Relaxed structures: Fm-3m Ag(111) on Fd-3m Mg2GeO4(111)

8 cells of Ag(111) on 2 of Mg2GeO4(111), with [10-1] along [1-10]; the film is strained by +0.7% and +0.7% in the plane and −0.3% along its normal. The learned potential PET-MAD placed the film on the substrate, for up to three pairs of terminations. DFT then relaxed up to 6 Å on each side of the interface, with the rest of the substrate held and the rest of the film rigid, and the same atoms of each slab alone.

The interface (40 Ag, 16 Ge, 32 Mg and 64 O atoms), relaxed in r2SCAN+rVV10:
152
Lattice="-2.9065 5.0342 0 -8.7195 -5.0342 0 0 0 43.2" pbc="T T F"
O -7.088 -2.02 6.589
O -6.611 2.138 6.617
O -1.329 2.263 6.68
O -4.375 4.054 6.84
O -4.339 -0.145 6.971
Mg -5.546 -3.05 7.248
Ge -3.127 -1.464 7.317
Ge -8.52 -2.513 7.375
Mg -2.966 1.707 7.608
O -7.825 -4.208 8.008
Ge -0.516 -0.25 8.181
Ge -5.669 -0.01 8.307
O -7.282 0.723 8.762
O -5.74 -1.727 8.907
O -8.69 -1.785 9.039
O -1.677 0.806 8.98
O -2.949 3.292 8.968
O -2.953 -1.613 9.095
O -4.449 0.969 9.124
Mg -8.617 -0.08 10.07
Mg -7.248 2.45 10.105
Mg -1.476 2.488 10.118
Mg -7.2 -2.467 10.175
Mg -3.016 0.046 10.22
Mg -4.381 2.573 10.203
O -8.687 -3.374 11.304
O -10.169 -0.807 11.274
O -7.254 -0.847 11.343
O -8.721 1.625 11.293
O -4.393 -0.876 11.372
O -1.47 -0.805 11.369
O -5.852 1.676 11.372
O -2.915 1.712 11.368
Ge -5.813 0 11.93
Ge 0 0 11.93
Mg -8.72 -1.678 12.523
Mg -2.907 -1.678 12.523
Ge -5.813 -3.356 13.116
Ge -2.907 1.678 13.116
O -10.17 -2.515 13.711
O -7.269 -2.515 13.711
O -4.357 -2.516 13.711
O -8.72 -0.003 13.711
O -5.813 0 13.713
O -2.907 -0.003 13.711
O 0 0 13.713
O -4.362 2.519 13.711
Mg -8.72 -3.356 14.896
Mg -10.173 -0.839 14.896
Mg -7.266 -0.839 14.896
Mg -4.36 -0.839 14.896
Mg -1.453 -0.839 14.896
Mg -5.813 1.678 14.896
O -7.269 -4.197 16.082
O -8.72 -1.678 16.079
O -5.813 -1.675 16.082
O -2.907 -1.678 16.079
O -7.264 0.837 16.082
O -4.362 0.837 16.082
O -1.451 0.838 16.082
O -2.906 3.359 16.082
Ge -5.813 -3.356 16.676
Ge -2.907 1.678 16.676
Mg -5.813 0 17.269
Mg 0 0 17.269
Ge -8.72 -1.678 17.863
Ge -2.907 -1.678 17.863
O -8.72 -3.359 18.457
O -5.813 -3.356 18.459
O -10.175 -0.837 18.457
O -7.264 -0.837 18.457
O -4.362 -0.838 18.457
O -1.451 -0.837 18.457
O -5.813 1.675 18.457
O -2.907 1.678 18.459
Mg -7.266 -4.195 19.643
Mg -5.813 -1.678 19.643
Mg -7.266 0.839 19.643
Mg -4.36 0.839 19.643
Mg -1.453 0.839 19.643
Mg -2.907 3.356 19.643
O -4.381 -2.53 20.8
O -5.813 0 20.825
O -2.904 0.025 20.799
O -4.337 2.506 20.799
O -7.266 -2.519 20.867
O -8.722 0.001 20.867
O 0 0 20.857
O -1.454 2.517 20.867
Ge -2.904 -1.677 21.318
Ge -8.721 -1.679 21.466
Mg -5.814 -3.356 22.067
Mg -2.905 1.679 22.061
Ge -8.717 -5.032 22.64
Ge -5.814 0 22.6
O -2.901 -1.675 23.04
O -4.394 0.82 23.248
O -7.29 -4.208 23.298
O -8.722 -1.679 23.266
O -5.817 -1.64 23.259
O -7.235 0.817 23.26
O -1.422 0.828 23.291
O -2.901 3.389 23.29
Mg -4.303 -2.484 24.352
Mg -2.919 -0.039 24.386
Mg -4.4 2.526 24.386
Mg -7.241 -2.514 24.469
Mg -8.705 0.021 24.469
Mg -1.487 2.498 24.499
O -5.719 -3.301 25.421
O -2.903 -1.676 25.427
O -2.994 1.628 25.439
Ag -8.725 -1.678 26.908
Ag -7.326 -4.226 27.208
Ag -5.857 -1.652 27.283
Ag -7.27 0.794 27.284
Ag -4.368 0.838 27.332
Ag -1.402 0.856 27.295
Ag -2.869 3.398 27.295
Ag -2.915 -1.679 27.547
Ag -10.157 -2.504 29.597
Ag -7.313 -2.527 29.57
Ag -8.755 -0.029 29.57
Ag -5.835 -0.008 29.586
Ag -0.005 0.001 29.599
Ag -4.429 -2.553 29.654
Ag -2.904 0.032 29.669
Ag -4.334 2.51 29.669
Ag -8.738 -3.363 31.962
Ag -5.832 -3.363 31.962
Ag -10.192 -0.846 31.962
Ag -7.285 -0.846 31.962
Ag -4.379 -0.846 31.962
Ag -1.472 -0.846 31.962
Ag -5.832 1.671 31.962
Ag -2.925 1.671 31.962
Ag -7.282 -4.204 34.302
Ag -8.736 -1.687 34.302
Ag -5.829 -1.687 34.302
Ag -2.923 -1.687 34.302
Ag -7.282 0.83 34.302
Ag -4.376 0.83 34.302
Ag -1.469 0.83 34.302
Ag -2.923 3.347 34.302
Ag -7.285 -2.523 36.649
Ag -4.378 -2.523 36.649
Ag -8.738 -0.006 36.649
Ag -5.832 -0.006 36.649
Ag -2.925 -0.006 36.649
Ag -0.018 -0.006 36.649
Ag -4.378 2.511 36.649
Ag -1.472 2.511 36.649

The slab of Fd-3m Mg2GeO4(111) alone (16 Ge, 32 Mg and 64 O atoms), relaxed in r2SCAN+rVV10:
112
Lattice="-2.9065 5.0342 0 -8.7195 -5.0342 0 0 0 32" pbc="T T F"
O -7.088 -2.02 6.515
O -6.611 2.138 6.543
O -1.329 2.263 6.606
O -4.375 4.054 6.766
O -4.339 -0.145 6.897
Mg -5.546 -3.05 7.175
Ge -3.127 -1.464 7.243
Ge -8.52 -2.513 7.302
Mg -2.966 1.707 7.534
O -7.825 -4.208 7.934
Ge -0.516 -0.25 8.107
Ge -5.669 -0.01 8.234
O -7.282 0.723 8.689
O -5.74 -1.727 8.834
O -1.677 0.806 8.906
O -2.949 3.292 8.894
O -8.69 -1.785 8.965
O -2.953 -1.613 9.022
O -4.449 0.969 9.05
Mg -8.617 -0.08 9.996
Mg -7.248 2.45 10.031
Mg -1.476 2.488 10.044
Mg -7.2 -2.467 10.101
Mg -3.016 0.046 10.146
Mg -4.381 2.573 10.13
O -8.687 -3.374 11.231
O -10.169 -0.807 11.2
O -8.721 1.625 11.219
O -4.393 -0.876 11.298
O -7.254 -0.847 11.27
O -1.47 -0.805 11.295
O -5.852 1.676 11.299
O -2.915 1.712 11.294
Ge -5.813 0 11.856
Ge 0 0 11.856
Mg -8.72 -1.678 12.449
Mg -2.907 -1.678 12.449
Ge -5.813 -3.356 13.043
Ge -2.907 1.678 13.043
O -10.17 -2.515 13.637
O -7.269 -2.515 13.637
O -4.357 -2.516 13.637
O -8.72 -0.003 13.637
O -5.813 0 13.639
O -2.907 -0.003 13.637
O 0 0 13.639
O -4.362 2.519 13.637
Mg -8.72 -3.356 14.822
Mg -10.173 -0.839 14.822
Mg -7.266 -0.839 14.822
Mg -4.36 -0.839 14.822
Mg -1.453 -0.839 14.822
Mg -5.813 1.678 14.822
O -7.269 -4.197 16.008
O -8.72 -1.678 16.006
O -5.813 -1.675 16.008
O -2.907 -1.678 16.006
O -7.264 0.837 16.008
O -4.362 0.837 16.008
O -1.451 0.838 16.008
O -2.906 3.359 16.008
Ge -5.813 -3.356 16.602
Ge -2.907 1.678 16.602
Mg -5.813 0 17.196
Mg 0 0 17.196
Ge -8.72 -1.678 17.789
Ge -2.907 -1.678 17.789
O -8.72 -3.359 18.383
O -5.813 -3.356 18.386
O -10.175 -0.837 18.383
O -7.264 -0.837 18.383
O -4.362 -0.838 18.383
O -1.451 -0.837 18.383
O -5.813 1.675 18.383
O -2.907 1.678 18.386
Mg -7.266 -4.195 19.569
Mg -5.813 -1.678 19.569
Mg -7.266 0.839 19.569
Mg -4.36 0.839 19.569
Mg -1.453 0.839 19.569
Mg -2.907 3.356 19.569
O -4.374 -2.525 20.704
O -2.91 0.018 20.726
O -0.001 -0.001 20.703
O -4.346 2.505 20.726
O -10.164 -2.512 20.834
O -7.267 -2.509 20.824
O -8.713 -0.005 20.824
O -5.808 0.003 20.768
Ge -2.905 -1.677 21.311
Ge -8.72 -1.678 21.404
Mg -5.717 -3.301 21.969
Mg -3.01 1.619 22.016
Ge -0.05 -0.029 22.471
Ge -5.773 0.023 22.553
O -2.93 -1.692 23.019
O -7.326 -4.229 23.09
O -1.437 0.796 23.137
O -2.936 3.391 23.137
O -5.809 -1.63 23.186
O -7.223 0.819 23.186
O -8.725 -1.681 23.309
O -4.396 0.818 23.277
Mg -7.181 -2.586 24.202
Mg -8.736 0.108 24.202
Mg -1.575 2.447 24.178
Mg -4.332 -2.5 24.531
Mg -2.915 -0.029 24.571
Mg -4.39 2.525 24.57
O -5.909 -3.411 25.295
O -2.808 1.736 25.339
O -2.926 -1.689 25.503

The strained slab of Fm-3m Ag(111) alone (40 Ag atoms), relaxed in r2SCAN+rVV10:
40
Lattice="-2.9065 5.0342 0 -8.7195 -5.0342 0 0 0 22.4" pbc="T T F"
Ag -7.278 -4.192 6.516
Ag -8.732 -1.676 6.516
Ag -5.825 -1.676 6.516
Ag -2.919 -1.676 6.518
Ag -7.279 0.842 6.516
Ag -4.372 0.842 6.517
Ag -1.466 0.842 6.516
Ag -2.919 3.358 6.517
Ag -7.275 -2.517 8.864
Ag -4.369 -2.517 8.864
Ag -8.729 0.001 8.864
Ag -5.822 0.001 8.865
Ag -2.916 0.001 8.864
Ag -0.01 0.001 8.865
Ag -4.369 2.518 8.864
Ag -1.462 2.519 8.864
Ag -8.728 -3.357 11.197
Ag -5.821 -3.357 11.197
Ag -10.181 -0.84 11.197
Ag -7.274 -0.84 11.197
Ag -4.368 -0.84 11.197
Ag -1.462 -0.84 11.197
Ag -5.821 1.677 11.197
Ag -2.915 1.677 11.197
Ag -7.272 -4.198 13.536
Ag -8.725 -1.681 13.536
Ag -5.819 -1.681 13.536
Ag -2.912 -1.681 13.536
Ag -7.272 0.836 13.536
Ag -4.365 0.836 13.536
Ag -1.459 0.836 13.536
Ag -2.912 3.353 13.536
Ag -7.274 -2.518 15.884
Ag -4.368 -2.518 15.884
Ag -8.727 -0.001 15.884
Ag -5.821 -0.001 15.884
Ag -2.914 -0.001 15.884
Ag -0.008 -0.001 15.884
Ag -4.368 2.516 15.884
Ag -1.461 2.516 15.884

The interface (40 Ag, 16 Ge, 32 Mg and 64 O atoms), relaxed in r2SCAN+rVV10:
152
Lattice="-2.9065 5.0342 0 -8.7195 -5.0342 0 0 0 43.2" pbc="T T F"
O -11.607 0.004 6.513
O -3.005 1.613 6.666
O -8.631 1.728 6.705
Mg -1.429 0.82 7.449
Mg -2.899 3.376 7.44
Mg -7.3 -4.212 7.486
Mg -5.795 -1.788 7.801
Mg -7.354 0.906 7.8
Mg -4.239 0.907 7.828
O -10.143 -2.501 8.723
O -5.809 0.002 8.682
O -7.312 -2.503 8.811
O -8.73 -0.049 8.813
O -2.871 -0.033 8.864
O -7.205 2.551 8.907
O -4.369 2.562 8.862
O -8.698 -5.019 8.972
Ge -8.763 -1.705 9.439
Ge -5.761 3.384 9.522
Mg -8.814 1.623 10.028
Mg -2.811 1.734 9.986
Ge -5.814 0 10.595
Ge -0.003 -0.001 10.683
O -8.724 -1.681 11.226
O -5.819 -1.675 11.174
O -7.266 0.832 11.174
O -4.368 0.833 11.164
O -7.253 -4.188 11.292
O -1.466 0.851 11.27
O -2.902 3.34 11.27
O -5.811 3.356 11.29
Mg -7.266 -2.517 12.427
Mg -4.36 -2.517 12.427
Mg -8.72 0 12.427
Mg -2.907 0 12.427
Mg -4.36 2.517 12.427
Mg -1.453 2.517 12.427
O -8.72 -3.353 13.613
O -5.813 -3.356 13.611
O -10.17 -0.841 13.613
O -7.269 -0.841 13.613
O -4.357 -0.841 13.613
O -1.456 -0.841 13.613
O -5.813 1.681 13.613
O -2.907 1.678 13.611
Ge -5.813 0 14.207
Ge 0 0 14.207
Mg -8.72 -1.678 14.8
Mg -2.907 -1.678 14.8
Ge -5.813 -3.356 15.394
Ge -2.907 1.678 15.394
O -10.17 -2.515 15.988
O -7.269 -2.515 15.988
O -4.357 -2.516 15.988
O -8.72 -0.003 15.988
O -5.813 0 15.99
O -2.907 -0.003 15.988
O 0 0 15.99
O -4.362 2.519 15.988
Mg -8.72 -3.356 17.174
Mg -10.173 -0.839 17.174
Mg -7.266 -0.839 17.174
Mg -4.36 -0.839 17.174
Mg -1.453 -0.839 17.174
Mg -5.813 1.678 17.174
O -7.269 -4.197 18.359
O -8.72 -1.678 18.357
O -5.813 -1.675 18.359
O -2.907 -1.678 18.357
O -7.264 0.837 18.359
O -4.362 0.837 18.359
O -1.451 0.838 18.359
O -2.906 3.359 18.359
Ge -5.813 -3.356 18.953
Ge -2.907 1.678 18.953
Mg -5.813 0 19.547
Mg 0 0 19.547
Ge -8.726 -1.677 20.141
Ge -5.814 3.353 20.14
O -8.729 -3.35 20.723
O -7.261 -0.851 20.728
O -10.174 -0.837 20.728
O -4.355 -0.844 20.749
O -1.469 -0.829 20.736
O -8.714 1.659 20.72
O -5.817 1.676 20.748
O -2.927 1.697 20.732
Mg -7.264 -4.187 21.896
Mg -5.823 -1.708 21.906
Mg -7.265 0.776 21.941
Mg -1.477 0.883 21.933
Mg -2.922 3.37 21.94
Mg -4.365 0.871 21.953
O -8.728 -4.998 23.035
O -7.261 -2.51 23.106
O -8.715 0.003 23.13
O -2.927 0.061 23.131
O -7.339 2.407 23.08
O -1.493 2.542 23.133
O -5.723 -0.064 23.167
O -4.44 2.587 23.166
Ge -3.038 -1.645 23.622
Ge -8.734 -1.68 23.838
Mg -8.826 1.61 24.279
Mg -2.914 1.79 24.495
Ge -8.755 -4.966 24.793
Ge -5.409 -0.245 24.953
O -3.853 -1.415 25.229
O -7.333 -4.097 25.445
O -1.413 0.902 25.501
O -4.548 1.203 25.546
O -2.976 3.516 25.513
Ag -8.251 -2.078 26.384
Ag -5.236 2.719 27.185
Ag -5.251 -2.296 27.343
Ag -6.738 0.115 27.255
Ag -9.536 0.233 27.433
Ag -3.689 0.204 27.436
Ag -2.205 2.787 27.457
Ag -0.875 0.24 27.568
Ag -6.729 -3.102 29.637
Ag -8.15 -0.638 29.627
Ag -6.705 1.869 29.593
Ag -9.589 -3.1 29.713
Ag -2.368 -0.678 29.697
Ag -11.047 -0.606 29.739
Ag -5.258 -0.622 29.675
Ag -3.805 1.907 29.657
Ag -8.17 -3.977 32.012
Ag -9.624 -1.46 32.012
Ag -6.717 -1.46 32.012
Ag -3.811 -1.46 32.012
Ag -8.17 1.057 32.012
Ag -5.264 1.057 32.012
Ag -2.357 1.057 32.012
Ag -3.811 3.574 32.012
Ag -8.168 -2.301 34.352
Ag -5.261 -2.301 34.352
Ag -9.621 0.216 34.352
Ag -6.714 0.216 34.352
Ag -3.808 0.216 34.352
Ag -0.901 0.216 34.352
Ag -5.261 2.733 34.352
Ag -2.355 2.733 34.352
Ag -9.623 -3.138 36.699
Ag -6.717 -3.138 36.699
Ag -11.077 -0.621 36.699
Ag -8.17 -0.621 36.699
Ag -5.264 -0.621 36.699
Ag -2.357 -0.621 36.699
Ag -6.717 1.896 36.699
Ag -3.81 1.896 36.699

The slab of Fd-3m Mg2GeO4(111) alone (16 Ge, 32 Mg and 64 O atoms), relaxed in r2SCAN+rVV10:
112
Lattice="-2.9065 5.0342 0 -8.7195 -5.0342 0 0 0 32" pbc="T T F"
O -11.607 0.004 6.504
O -3.005 1.613 6.657
O -8.631 1.728 6.696
Mg -1.429 0.82 7.441
Mg -2.899 3.376 7.431
Mg -7.3 -4.212 7.478
Mg -5.795 -1.788 7.792
Mg -7.354 0.906 7.792
Mg -4.239 0.907 7.819
O -10.143 -2.501 8.714
O -5.809 0.002 8.673
O -7.312 -2.503 8.802
O -8.73 -0.049 8.805
O -2.871 -0.033 8.855
O -7.205 2.551 8.898
O -4.369 2.562 8.853
O -8.698 -5.019 8.963
Ge -8.763 -1.705 9.431
Ge -5.761 3.384 9.513
Mg -8.814 1.623 10.02
Mg -2.811 1.734 9.978
Ge -5.814 0 10.586
Ge -0.003 -0.001 10.674
O -8.724 -1.681 11.217
O -5.819 -1.675 11.165
O -7.266 0.832 11.165
O -4.368 0.833 11.155
O -7.253 -4.188 11.284
O -1.466 0.851 11.261
O -2.902 3.34 11.262
O -5.811 3.356 11.281
Mg -7.266 -2.517 12.419
Mg -4.36 -2.517 12.419
Mg -8.72 0 12.419
Mg -2.907 0 12.419
Mg -4.36 2.517 12.419
Mg -1.453 2.517 12.419
O -8.72 -3.353 13.604
O -5.813 -3.356 13.602
O -10.17 -0.841 13.604
O -7.269 -0.841 13.604
O -4.357 -0.841 13.604
O -1.456 -0.841 13.604
O -5.813 1.681 13.604
O -2.907 1.678 13.602
Ge -5.813 0 14.198
Ge 0 0 14.198
Mg -8.72 -1.678 14.792
Mg -2.907 -1.678 14.792
Ge -5.813 -3.356 15.385
Ge -2.907 1.678 15.385
O -10.17 -2.515 15.979
O -7.269 -2.515 15.979
O -4.357 -2.516 15.979
O -8.72 -0.003 15.979
O -5.813 0 15.982
O -2.907 -0.003 15.979
O 0 0 15.982
O -4.362 2.519 15.979
Mg -8.72 -3.356 17.165
Mg -10.173 -0.839 17.165
Mg -7.266 -0.839 17.165
Mg -4.36 -0.839 17.165
Mg -1.453 -0.839 17.165
Mg -5.813 1.678 17.165
O -8.72 -1.678 18.348
O -2.907 -1.678 18.348
O -7.269 -4.197 18.35
O -5.813 -1.675 18.35
O -7.264 0.837 18.35
O -4.362 0.837 18.35
O -1.451 0.838 18.35
O -2.906 3.359 18.35
Ge -5.813 -3.356 18.945
Ge -2.907 1.678 18.945
Mg -5.813 0 19.538
Mg 0 0 19.538
Ge -8.718 -1.678 20.127
Ge -2.91 -1.68 20.131
O -8.717 -3.34 20.732
O -7.227 -0.915 20.748
O -10.163 -0.81 20.684
O -1.51 -0.761 20.717
O -8.669 1.614 20.741
O -5.846 1.675 20.715
O -2.935 1.742 20.707
O -4.33 -0.839 20.76
Mg -4.351 0.96 21.823
Mg -5.703 -1.805 21.949
Mg -10.147 0.802 21.888
Mg -3.017 3.467 21.896
Mg -7.218 0.677 21.986
Mg -1.537 0.913 21.959
O -1.56 2.679 22.906
O -8.745 -4.885 23.012
O -5.611 -0.146 23.015
O -4.518 2.666 23.024
O -7.151 -2.633 23.218
O -8.583 -0.236 23.224
O -7.284 2.167 23.345
O -3.036 0.544 23.469
Ge -8.742 -1.951 23.645
Ge -5.767 2.659 24.231
Ge -4.474 0.009 24.349
Mg -8.78 1.346 24.436
Mg -2.69 2.321 24.561
Ge -8.662 -4.758 24.839
O -9.305 -3.004 25.07
O -3.83 -1.308 25.31
O -5.146 1.336 25.304
O -3.657 3.866 25.33
O -9.993 0.387 25.5

The interface (40 Ag, 16 Ge, 32 Mg and 64 O atoms), relaxed in r2SCAN+rVV10:
152
Lattice="-2.9065 5.0342 0 -8.7195 -5.0342 0 0 0 43.2" pbc="T T F"
Mg -10.116 0.498 6.81
Mg -1.408 0.758 6.799
Mg -5.671 1.208 6.788
O -10.069 -2.471 7.338
O -3.069 0.146 7.342
O -7.087 2.424 7.294
O -4.537 2.697 7.314
O -7.27 -2.732 7.354
O -8.505 -0.125 7.416
O -2.931 4.897 7.612
O -5.716 -0.361 7.719
Ge -8.573 -1.768 8.023
Ge -3.042 -1.487 8.022
Mg -5.611 -3.22 8.482
Mg -3.115 1.926 8.466
Ge -5.807 -0.055 9.393
Ge -0.004 0.004 9.38
O -8.68 -1.718 9.813
O -2.95 -1.597 9.807
O -10.141 0.819 9.829
O -1.484 0.866 9.801
O -5.799 -1.751 9.937
O -7.256 0.853 9.875
O -4.366 0.902 9.864
O -2.926 3.346 9.883
Mg -7.254 -2.553 11.034
Mg -8.702 -0.004 10.998
Mg -2.925 0.039 11.008
Mg -4.376 2.527 11.043
Mg -1.453 2.509 11.011
Mg -7.264 2.504 11.059
O -8.72 -3.353 12.23
O -5.813 -3.356 12.228
O -10.17 -0.841 12.23
O -7.269 -0.841 12.23
O -4.357 -0.841 12.23
O -1.456 -0.841 12.23
O -5.813 1.681 12.23
O -2.907 1.678 12.228
Ge -5.813 0 12.824
Ge 0 0 12.824
Mg -8.72 -1.678 13.418
Mg -2.907 -1.678 13.418
Ge -5.813 -3.356 14.011
Ge -2.907 1.678 14.011
O -10.17 -2.515 14.605
O -7.269 -2.515 14.605
O -4.357 -2.516 14.605
O -8.72 -0.003 14.605
O -5.813 0 14.608
O -2.907 -0.003 14.605
O 0 0 14.608
O -4.362 2.519 14.605
Mg -8.72 -3.356 15.791
Mg -10.173 -0.839 15.791
Mg -7.266 -0.839 15.791
Mg -4.36 -0.839 15.791
Mg -1.453 -0.839 15.791
Mg -5.813 1.678 15.791
O -7.269 -4.197 16.976
O -8.72 -1.678 16.974
O -5.813 -1.675 16.976
O -2.907 -1.678 16.974
O -7.264 0.837 16.976
O -4.362 0.837 16.976
O -1.451 0.838 16.976
O -2.906 3.359 16.976
Ge -5.813 -3.356 17.571
Ge -2.907 1.678 17.571
Mg -5.813 0 18.164
Mg 0 0 18.164
Ge -8.72 -1.678 18.757
Ge -2.907 -1.678 18.757
O -8.72 -3.359 19.352
O -5.813 -3.356 19.354
O -10.175 -0.837 19.352
O -7.264 -0.837 19.352
O -4.362 -0.838 19.352
O -1.451 -0.837 19.352
O -5.813 1.675 19.352
O -2.907 1.678 19.354
Mg -5.82 -1.675 20.541
Mg -4.357 0.835 20.529
Mg -2.895 3.343 20.51
Mg -10.14 0.837 20.565
Mg -1.47 0.827 20.565
Mg -7.285 0.851 20.595
O -4.346 2.519 21.618
O -7.217 -2.535 21.724
O -4.433 -2.502 21.716
O -2.931 0.024 21.745
O -1.496 2.485 21.73
O -11.604 -0.013 21.761
O -8.721 -0.003 21.757
O -5.81 0.057 21.841
Ge -8.713 -1.712 22.171
Ge -5.828 3.328 22.197
Mg -3.11 1.763 22.991
Mg -5.814 -3.017 23.216
Ge -11.533 -0.06 23.527
Ge -5.808 0.161 23.638
O -8.647 -1.822 23.909
O -5.68 3.056 23.87
O -1.416 0.683 24.148
O -2.79 3.357 24.23
O -10.16 0.775 24.269
O -4.279 0.772 24.305
O -7.247 0.971 24.267
O -5.872 -1.429 24.402
Mg -2.87 -0.432 24.82
Mg -8.579 -0.209 24.82
Mg -9.976 -2.631 24.928
Ag -5.915 -1.585 26.665
Ag -7.415 -4.093 26.921
Ag -4.451 0.943 26.887
Ag -7.333 0.957 27.009
Ag -3.04 3.449 26.986
Ag -8.844 -1.589 27.229
Ag -3.01 -1.635 27.204
Ag -1.579 0.883 27.211
Ag -5.94 -3.201 29.242
Ag -4.526 -0.722 29.316
Ag -8.811 -3.261 29.433
Ag -1.561 -0.759 29.441
Ag -10.314 -0.694 29.393
Ag -7.348 -0.716 29.36
Ag -5.933 1.746 29.395
Ag -3.062 1.794 29.378
Ag -7.392 -2.409 31.715
Ag -4.486 -2.409 31.715
Ag -8.845 0.108 31.715
Ag -5.939 0.108 31.715
Ag -3.033 0.108 31.715
Ag -0.126 0.108 31.715
Ag -4.486 2.625 31.715
Ag -1.579 2.625 31.715
Ag -7.392 -4.09 34.054
Ag -8.845 -1.573 34.054
Ag -5.939 -1.573 34.054
Ag -3.032 -1.573 34.054
Ag -7.392 0.944 34.054
Ag -4.485 0.944 34.054
Ag -1.579 0.944 34.054
Ag -3.032 3.461 34.054
Ag -8.846 -3.248 36.402
Ag -5.939 -3.248 36.402
Ag -10.299 -0.731 36.402
Ag -7.393 -0.731 36.402
Ag -4.486 -0.731 36.402
Ag -1.58 -0.731 36.402
Ag -5.939 1.786 36.402
Ag -3.033 1.786 36.402

The slab of Fd-3m Mg2GeO4(111) alone (16 Ge, 32 Mg and 64 O atoms), relaxed in r2SCAN+rVV10:
112
Lattice="-2.9065 5.0342 0 -8.7195 -5.0342 0 0 0 32" pbc="T T F"
Mg -10.116 0.498 7.024
Mg -1.408 0.758 7.013
Mg -5.671 1.208 7.001
O -7.087 2.424 7.508
O -4.537 2.697 7.528
O -7.27 -2.732 7.568
O -10.069 -2.471 7.552
O -8.505 -0.125 7.63
O -3.069 0.146 7.556
O -2.931 4.897 7.826
O -5.716 -0.361 7.932
Ge -8.573 -1.768 8.237
Ge -3.042 -1.487 8.236
Mg -5.611 -3.22 8.696
Mg -3.115 1.926 8.68
Ge -5.807 -0.055 9.607
Ge -0.004 0.004 9.594
O -8.68 -1.718 10.027
O -2.95 -1.597 10.021
O -10.141 0.819 10.043
O -1.484 0.866 10.014
O -7.256 0.853 10.089
O -4.366 0.902 10.078
O -2.926 3.346 10.097
O -5.799 -1.751 10.151
Mg -7.254 -2.553 11.248
Mg -8.702 -0.004 11.212
Mg -2.925 0.039 11.222
Mg -1.453 2.509 11.224
Mg -7.264 2.504 11.273
Mg -4.376 2.527 11.257
O -8.72 -3.353 12.444
O -5.813 -3.356 12.442
O -10.17 -0.841 12.444
O -7.269 -0.841 12.444
O -4.357 -0.841 12.444
O -1.456 -0.841 12.444
O -5.813 1.681 12.444
O -2.907 1.678 12.442
Ge -5.813 0 13.038
Ge 0 0 13.038
Mg -8.72 -1.678 13.632
Mg -2.907 -1.678 13.632
Ge -5.813 -3.356 14.225
Ge -2.907 1.678 14.225
O -10.17 -2.515 14.819
O -7.269 -2.515 14.819
O -4.357 -2.516 14.819
O -8.72 -0.003 14.819
O -5.813 0 14.822
O -2.907 -0.003 14.819
O 0 0 14.822
O -4.362 2.519 14.819
Mg -8.72 -3.356 16.005
Mg -10.173 -0.839 16.005
Mg -7.266 -0.839 16.005
Mg -4.36 -0.839 16.005
Mg -1.453 -0.839 16.005
Mg -5.813 1.678 16.005
O -7.269 -4.197 17.19
O -8.72 -1.678 17.188
O -5.813 -1.675 17.19
O -2.907 -1.678 17.188
O -7.264 0.837 17.19
O -4.362 0.837 17.19
O -1.451 0.838 17.19
O -2.906 3.359 17.19
Ge -5.813 -3.356 17.785
Ge -2.907 1.678 17.785
Mg -5.813 0 18.378
Mg 0 0 18.378
Ge -8.72 -1.678 18.971
Ge -2.907 -1.678 18.971
O -8.72 -3.359 19.566
O -5.813 -3.356 19.568
O -10.175 -0.837 19.566
O -7.264 -0.837 19.566
O -4.362 -0.838 19.566
O -1.451 -0.837 19.566
O -5.813 1.675 19.566
O -2.907 1.678 19.568
Mg -5.812 -1.66 20.747
Mg -4.348 0.831 20.733
Mg -10.165 0.834 20.78
Mg -1.459 0.822 20.79
Mg -7.29 0.875 20.786
Mg -2.886 3.327 20.755
O -7.248 -2.506 21.909
O -4.414 -2.479 21.942
O -2.922 0 21.92
O -4.304 2.469 21.859
O -8.728 0.04 22.008
O -5.859 0.081 21.997
O -1.455 2.477 21.974
O -2.892 4.98 21.985
Ge -8.719 -1.677 22.409
Ge -5.765 3.324 22.406
Mg -5.936 -3.038 23.33
Mg -3.119 1.567 23.306
Ge -5.908 0.23 23.779
Ge -2.906 4.864 23.772
O -5.541 3.09 24.082
O -8.58 -1.737 24.184
O -1.459 0.581 24.388
O -5.89 -1.425 24.486
O -4.358 0.631 24.503
O -10.267 0.773 24.466
O -7.307 1.075 24.47
O -2.712 3.254 24.451
Mg -9.907 -2.747 24.974
Mg -4.036 -1.215 24.995
Mg -8.668 -0.07 24.962
